Relaxed structures from a DFT study of CHC(C)O adsorbed on Rh(211) precovered with 5.6 O per nm²

They can include metastable forms and reference structures, such as a clean host or a free molecule. Learned potentials proposed many of the starting structures, and made any amorphous part.

A slab (C3HO7Rh72), relaxed in rev-vdW-DF2 with the first 36 atoms held:
83
Lattice="10.4379 0 0 -2.0876 10.227 0 0 0 25" pbc="T T F"
Rh 9.394 0.852 6
Rh 7.307 2.557 6
Rh 5.219 4.261 6
Rh 3.131 5.966 6
Rh 1.044 7.67 6
Rh -1.044 9.375 6
Rh 3.479 0 6.778
Rh 1.392 1.704 6.778
Rh -0.696 3.409 6.778
Rh 7.654 5.114 6.778
Rh 5.567 6.818 6.778
Rh 3.479 8.523 6.778
Rh 5.915 0.852 7.556
Rh 3.827 2.557 7.556
Rh 1.74 4.261 7.556
Rh -0.348 5.966 7.556
Rh 8.002 7.67 7.556
Rh 5.915 9.375 7.556
Rh 0 0 8.334
Rh 8.35 1.704 8.334
Rh 6.263 3.409 8.334
Rh 4.175 5.114 8.334
Rh 2.088 6.818 8.334
Rh 0 8.523 8.334
Rh 2.436 0.852 9.112
Rh 0.348 2.557 9.112
Rh 8.698 4.261 9.112
Rh 6.611 5.966 9.112
Rh 4.523 7.67 9.112
Rh 2.436 9.375 9.112
Rh 6.959 0 9.89
Rh 4.871 1.704 9.89
Rh 2.783 3.409 9.89
Rh 0.696 5.114 9.89
Rh -1.392 6.818 9.89
Rh 6.959 8.523 9.89
Rh 9.386 0.831 10.627
Rh 7.308 2.569 10.616
Rh 5.218 4.253 10.631
Rh 3.118 5.952 10.635
Rh 1.038 7.649 10.688
Rh -1.064 9.38 10.669
Rh 9.738 3.395 11.379
Rh 7.65 5.106 11.433
Rh 5.563 6.803 11.397
Rh 3.458 8.503 11.428
Rh 1.378 10.217 11.431
Rh 1.365 1.682 11.454
Rh 5.926 0.879 12.151
Rh 3.837 2.563 12.178
Rh 1.74 4.257 12.188
Rh -0.376 5.957 12.197
Rh 8.025 7.679 12.157
Rh 5.91 9.361 12.178
Rh 8.319 1.714 12.896
Rh 4.213 5.114 12.926
Rh 6.25 3.385 13
Rh 10.408 0.009 13.089
Rh -0.002 8.511 13.109
Rh 2.094 6.76 13.236
Rh 0.32 2.557 13.738
Rh 8.643 4.178 13.736
Rh 6.573 5.884 13.744
Rh 4.574 7.636 13.679
Rh 2.381 0.882 13.751
Rh 2.511 9.371 13.853
Rh 4.934 1.747 14.51
Rh 8.994 6.749 14.53
Rh 7.16 0.068 14.581
Rh 2.874 3.604 14.606
C 1.27 8.067 14.552
Rh 6.967 8.408 14.608
Rh 0.559 5.043 14.692
O 9.137 0.106 14.802
O 2.496 5.492 14.877
O -0.64 3.536 15.21
O 3.098 1.824 15.325
O 5.446 0.065 15.441
O 7.201 6.672 15.452
C 0.868 7.686 15.948
C -0.061 6.534 15.964
O 1.24 8.295 16.938
H -0.397 6.199 16.959

A slab (C3HO7Rh72), relaxed in rev-vdW-DF2 with the first 36 atoms held:
83
Lattice="10.4379 0 0 -2.0876 10.227 0 0 0 25" pbc="T T F"
Rh 9.394 0.852 6
Rh 7.307 2.557 6
Rh 5.219 4.261 6
Rh 3.131 5.966 6
Rh 1.044 7.67 6
Rh -1.044 9.375 6
Rh 3.479 0 6.778
Rh 1.392 1.704 6.778
Rh -0.696 3.409 6.778
Rh 7.654 5.114 6.778
Rh 5.567 6.818 6.778
Rh 3.479 8.523 6.778
Rh 5.915 0.852 7.556
Rh 3.827 2.557 7.556
Rh 1.74 4.261 7.556
Rh -0.348 5.966 7.556
Rh 8.002 7.67 7.556
Rh 5.915 9.375 7.556
Rh 0 0 8.334
Rh 8.35 1.704 8.334
Rh 6.263 3.409 8.334
Rh 4.175 5.114 8.334
Rh 2.088 6.818 8.334
Rh 0 8.523 8.334
Rh 2.436 0.852 9.112
Rh 0.348 2.557 9.112
Rh 8.698 4.261 9.112
Rh 6.611 5.966 9.112
Rh 4.523 7.67 9.112
Rh 2.436 9.375 9.112
Rh 6.959 0 9.89
Rh 4.871 1.704 9.89
Rh 2.783 3.409 9.89
Rh 0.696 5.114 9.89
Rh -1.392 6.818 9.89
Rh 6.959 8.523 9.89
Rh 9.384 0.842 10.635
Rh 5.226 4.26 10.632
Rh 3.118 5.951 10.644
Rh -1.038 9.379 10.627
Rh 7.316 2.551 10.666
Rh 1.041 7.644 10.69
Rh 1.383 1.71 11.43
Rh 9.729 3.397 11.387
Rh 7.644 5.109 11.437
Rh 5.552 6.811 11.431
Rh 3.468 8.502 11.395
Rh 1.382 10.214 11.443
Rh 5.899 0.882 12.171
Rh 3.836 2.584 12.157
Rh 1.738 4.251 12.191
Rh -0.397 5.957 12.201
Rh 8.002 7.701 12.165
Rh 5.917 9.361 12.154
Rh 4.212 5.116 12.939
Rh -2.011 10.216 12.934
Rh 6.255 3.404 13.023
Rh 8.375 1.624 13.06
Rh -0.046 8.501 13.078
Rh 2.055 6.727 13.227
Rh 2.394 0.89 13.746
Rh 0.322 2.542 13.747
Rh 8.63 4.175 13.748
Rh 6.55 5.937 13.747
Rh 4.533 7.655 13.76
Rh 2.427 9.35 13.808
Rh 6.856 0.032 14.526
Rh 4.869 1.731 14.466
Rh 8.956 6.794 14.541
C 1.186 8.034 14.516
Rh 2.838 3.602 14.616
Rh 7.027 8.743 14.589
Rh 0.517 5.067 14.692
O 8.725 0.472 14.788
O 2.457 5.48 14.894
O -0.642 3.535 15.211
O 3.743 8.757 15.236
O 3.133 1.819 15.353
O 7.158 6.949 15.359
C 0.799 7.709 15.929
C -0.102 6.538 15.975
O 1.136 8.381 16.891
H -0.43 6.199 16.971

A slab (C3HO7Rh72), relaxed in rev-vdW-DF2 with the first 36 atoms held:
83
Lattice="10.4379 0 0 -2.0876 10.227 0 0 0 25" pbc="T T F"
Rh 9.394 0.852 6
Rh 7.307 2.557 6
Rh 5.219 4.261 6
Rh 3.131 5.966 6
Rh 1.044 7.67 6
Rh -1.044 9.375 6
Rh 3.479 0 6.778
Rh 1.392 1.704 6.778
Rh -0.696 3.409 6.778
Rh 7.654 5.114 6.778
Rh 5.567 6.818 6.778
Rh 3.479 8.523 6.778
Rh 5.915 0.852 7.556
Rh 3.827 2.557 7.556
Rh 1.74 4.261 7.556
Rh -0.348 5.966 7.556
Rh 8.002 7.67 7.556
Rh 5.915 9.375 7.556
Rh 0 0 8.334
Rh 8.35 1.704 8.334
Rh 6.263 3.409 8.334
Rh 4.175 5.114 8.334
Rh 2.088 6.818 8.334
Rh 0 8.523 8.334
Rh 2.436 0.852 9.112
Rh 0.348 2.557 9.112
Rh 8.698 4.261 9.112
Rh 6.611 5.966 9.112
Rh 4.523 7.67 9.112
Rh 2.436 9.375 9.112
Rh 6.959 0 9.89
Rh 4.871 1.704 9.89
Rh 2.783 3.409 9.89
Rh 0.696 5.114 9.89
Rh -1.392 6.818 9.89
Rh 6.959 8.523 9.89
Rh 9.392 0.84 10.625
Rh 7.311 2.57 10.609
Rh 3.131 5.949 10.649
Rh 1.032 7.659 10.649
Rh 5.205 4.257 10.658
Rh -1.067 9.374 10.673
Rh 1.369 1.672 11.445
Rh -0.693 3.393 11.393
Rh 7.625 5.123 11.425
Rh 5.566 6.813 11.389
Rh 3.476 8.506 11.419
Rh 1.377 10.212 11.431
Rh 5.937 0.87 12.149
Rh 3.832 2.557 12.179
Rh 1.754 4.27 12.162
Rh -0.363 5.945 12.197
Rh 8.021 7.667 12.174
Rh 5.908 9.353 12.2
Rh 8.343 1.745 12.919
Rh 6.261 3.361 12.999
Rh 10.414 0.018 13.083
Rh 4.111 5.051 13.09
Rh 2.039 6.8 13.092
Rh -0.013 8.511 13.14
Rh 0.298 2.566 13.742
Rh 8.633 4.204 13.665
Rh 4.549 7.631 13.738
Rh 2.415 0.817 13.762
Rh 2.521 9.345 13.821
Rh 6.574 5.848 13.863
Rh 4.935 1.732 14.507
Rh 2.733 3.364 14.543
Rh 0.635 5.087 14.52
Rh 9.071 6.686 14.539
C 1.327 7.998 14.531
Rh 7.198 0.082 14.587
Rh 7.042 8.432 14.598
O 4.749 5.947 14.724
O 9.162 0.123 14.825
O 5.468 0.039 15.405
O 3.153 1.635 15.407
O 0.934 3.383 15.461
O 7.352 6.769 15.517
C 0.073 6.435 15.945
C 1.024 7.568 15.935
H -0.219 6.059 16.938
O 1.51 8.092 16.924

A slab (C3HO7Rh72), relaxed in rev-vdW-DF2 with the first 36 atoms held:
83
Lattice="10.4379 0 0 -2.0876 10.227 0 0 0 25" pbc="T T F"
Rh 9.394 0.852 6
Rh 7.307 2.557 6
Rh 5.219 4.261 6
Rh 3.131 5.966 6
Rh 1.044 7.67 6
Rh -1.044 9.375 6
Rh 3.479 0 6.778
Rh 1.392 1.704 6.778
Rh -0.696 3.409 6.778
Rh 7.654 5.114 6.778
Rh 5.567 6.818 6.778
Rh 3.479 8.523 6.778
Rh 5.915 0.852 7.556
Rh 3.827 2.557 7.556
Rh 1.74 4.261 7.556
Rh -0.348 5.966 7.556
Rh 8.002 7.67 7.556
Rh 5.915 9.375 7.556
Rh 0 0 8.334
Rh 8.35 1.704 8.334
Rh 6.263 3.409 8.334
Rh 4.175 5.114 8.334
Rh 2.088 6.818 8.334
Rh 0 8.523 8.334
Rh 2.436 0.852 9.112
Rh 0.348 2.557 9.112
Rh 8.698 4.261 9.112
Rh 6.611 5.966 9.112
Rh 4.523 7.67 9.112
Rh 2.436 9.375 9.112
Rh 6.959 0 9.89
Rh 4.871 1.704 9.89
Rh 2.783 3.409 9.89
Rh 0.696 5.114 9.89
Rh -1.392 6.818 9.89
Rh 6.959 8.523 9.89
Rh 9.405 0.869 10.609
Rh 7.29 2.548 10.636
Rh 3.126 5.977 10.636
Rh 5.226 4.239 10.681
Rh 1.016 7.654 10.674
Rh -1.047 9.354 10.67
Rh 1.385 1.689 11.43
Rh 9.733 3.415 11.424
Rh 7.643 5.107 11.422
Rh 5.558 6.816 11.43
Rh 1.377 10.207 11.391
Rh 3.463 8.505 11.462
Rh 1.744 4.275 12.146
Rh 5.925 0.832 12.176
Rh 3.794 2.554 12.19
Rh -0.331 5.949 12.191
Rh 7.969 7.683 12.207
Rh 5.941 9.41 12.151
Rh 8.413 1.726 12.914
Rh 10.415 0.015 12.984
Rh 4.138 5.078 12.962
Rh 6.275 3.328 13.073
Rh 2.125 6.862 13.145
Rh -0.003 8.522 13.063
Rh 2.378 0.842 13.739
Rh 0.321 2.517 13.749
Rh 8.678 4.267 13.75
Rh 4.514 7.848 13.844
Rh 2.399 9.394 13.767
Rh 6.537 5.92 13.919
Rh 0.744 5.077 14.484
Rh 6.983 8.642 14.48
Rh 4.74 1.675 14.574
Rh 2.729 3.351 14.572
C 4.685 6.044 14.603
Rh 8.977 6.769 14.609
Rh 7.097 0.397 14.67
O 6.539 2.307 14.834
O -0.35 8.209 14.937
C 2.267 6.275 15.105
O 3.572 0.236 15.213
O 7.879 5.282 15.263
C 3.546 5.526 15.377
O 5.313 8.879 15.442
O 0.915 3.311 15.457
H 1.951 6.986 15.89
O 3.6 4.521 16.162

A slab (C3HO7Rh72), relaxed in rev-vdW-DF2 with the first 36 atoms held:
83
Lattice="10.4379 0 0 -2.0876 10.227 0 0 0 25" pbc="T T F"
Rh 9.394 0.852 6
Rh 7.307 2.557 6
Rh 5.219 4.261 6
Rh 3.131 5.966 6
Rh 1.044 7.67 6
Rh -1.044 9.375 6
Rh 3.479 0 6.778
Rh 1.392 1.704 6.778
Rh -0.696 3.409 6.778
Rh 7.654 5.114 6.778
Rh 5.567 6.818 6.778
Rh 3.479 8.523 6.778
Rh 5.915 0.852 7.556
Rh 3.827 2.557 7.556
Rh 1.74 4.261 7.556
Rh -0.348 5.966 7.556
Rh 8.002 7.67 7.556
Rh 5.915 9.375 7.556
Rh 0 0 8.334
Rh 8.35 1.704 8.334
Rh 6.263 3.409 8.334
Rh 4.175 5.114 8.334
Rh 2.088 6.818 8.334
Rh 0 8.523 8.334
Rh 2.436 0.852 9.112
Rh 0.348 2.557 9.112
Rh 8.698 4.261 9.112
Rh 6.611 5.966 9.112
Rh 4.523 7.67 9.112
Rh 2.436 9.375 9.112
Rh 6.959 0 9.89
Rh 4.871 1.704 9.89
Rh 2.783 3.409 9.89
Rh 0.696 5.114 9.89
Rh -1.392 6.818 9.89
Rh 6.959 8.523 9.89
Rh 9.377 0.845 10.631
Rh 5.21 4.277 10.64
Rh 1.043 7.66 10.633
Rh -1.036 9.389 10.601
Rh 7.312 2.535 10.682
Rh 3.1 5.953 10.689
Rh 1.384 1.71 11.419
Rh 9.728 3.396 11.424
Rh 7.653 5.112 11.44
Rh 3.469 8.499 11.393
Rh 1.394 10.219 11.414
Rh 5.553 6.794 11.473
Rh 3.834 2.573 12.144
Rh 5.881 0.85 12.188
Rh 1.759 4.237 12.189
Rh -0.373 5.97 12.186
Rh 8.036 7.7 12.162
Rh 5.924 9.352 12.175
Rh 0.053 0.009 12.897
Rh -0.014 8.577 12.899
Rh 6.214 3.377 12.964
Rh 8.348 1.614 13.083
Rh 2.004 6.799 13.097
Rh 4.2 5.174 13.185
Rh 2.413 0.82 13.735
Rh 0.322 2.511 13.734
Rh 2.382 9.363 13.726
Rh 6.638 6.128 13.846
Rh 4.457 7.668 13.772
Rh 8.617 4.188 13.941
Rh 2.818 3.382 14.502
Rh 4.819 1.641 14.566
C 6.783 4.32 14.615
Rh 0.676 4.984 14.561
Rh -1.169 7.027 14.604
Rh 7.106 8.867 14.63
Rh 4.744 10.17 14.568
O 8.643 0.549 14.823
O 0.815 6.891 14.821
C 4.358 4.562 15.132
O 3.554 8.737 15.212
O -0.434 3.522 15.251
O 3.006 1.612 15.449
C 5.638 3.801 15.38
O 7.494 7.134 15.393
H 4.073 5.261 15.939
O 5.693 2.793 16.161

A slab (O6Rh72), relaxed in rev-vdW-DF2 with the first 36 atoms held:
78
Lattice="10.4379 0 0 -2.0876 10.227 0 0 0 25" pbc="T T F"
Rh 9.394 0.852 6
Rh 7.307 2.557 6
Rh 5.219 4.261 6
Rh 3.131 5.966 6
Rh 1.044 7.67 6
Rh -1.044 9.375 6
Rh 3.479 0 6.778
Rh 1.392 1.704 6.778
Rh -0.696 3.409 6.778
Rh 7.654 5.114 6.778
Rh 5.567 6.818 6.778
Rh 3.479 8.523 6.778
Rh 5.915 0.852 7.556
Rh 3.827 2.557 7.556
Rh 1.74 4.261 7.556
Rh -0.348 5.966 7.556
Rh 8.002 7.67 7.556
Rh 5.915 9.375 7.556
Rh 0 0 8.334
Rh 8.35 1.704 8.334
Rh 6.263 3.409 8.334
Rh 4.175 5.114 8.334
Rh 2.088 6.818 8.334
Rh 0 8.523 8.334
Rh 2.436 0.852 9.112
Rh 0.348 2.557 9.112
Rh 8.698 4.261 9.112
Rh 6.611 5.966 9.112
Rh 4.523 7.67 9.112
Rh 2.436 9.375 9.112
Rh 6.959 0 9.89
Rh 4.871 1.704 9.89
Rh 2.783 3.409 9.89
Rh 0.696 5.114 9.89
Rh -1.392 6.818 9.89
Rh 6.959 8.523 9.89
Rh 9.384 0.832 10.63
Rh 7.293 2.551 10.636
Rh 5.22 4.254 10.629
Rh 3.118 5.955 10.636
Rh 1.038 7.652 10.69
Rh -1.058 9.378 10.681
Rh 9.732 3.395 11.378
Rh 7.646 5.098 11.431
Rh 5.565 6.809 11.396
Rh 3.457 8.503 11.418
Rh 1.377 10.215 11.43
Rh 1.365 1.683 11.452
Rh 5.91 0.858 12.17
Rh 3.826 2.574 12.183
Rh 1.746 4.255 12.169
Rh -0.367 5.972 12.184
Rh 8.017 7.672 12.154
Rh 5.915 9.357 12.179
Rh 8.308 1.708 12.907
Rh 4.245 5.123 12.93
Rh 6.239 3.382 13.003
Rh 10.398 0.038 13.109
Rh 2.124 6.779 13.129
Rh 0.014 8.528 13.06
Rh 0.312 2.568 13.735
Rh 8.64 4.198 13.725
Rh 6.596 5.905 13.739
Rh 4.539 7.649 13.677
Rh 2.373 0.85 13.752
Rh 2.425 9.319 13.756
Rh 4.902 1.747 14.499
Rh -1.383 6.795 14.459
Rh 7.114 0.061 14.579
Rh 2.89 3.694 14.613
Rh 0.558 5.067 14.567
Rh 6.962 8.442 14.601
O 9.091 0.139 14.801
O 2.398 5.628 14.823
O -0.612 3.608 15.197
O 3.07 1.885 15.291
O 3.245 10.192 15.326
O 7.33 6.721 15.419
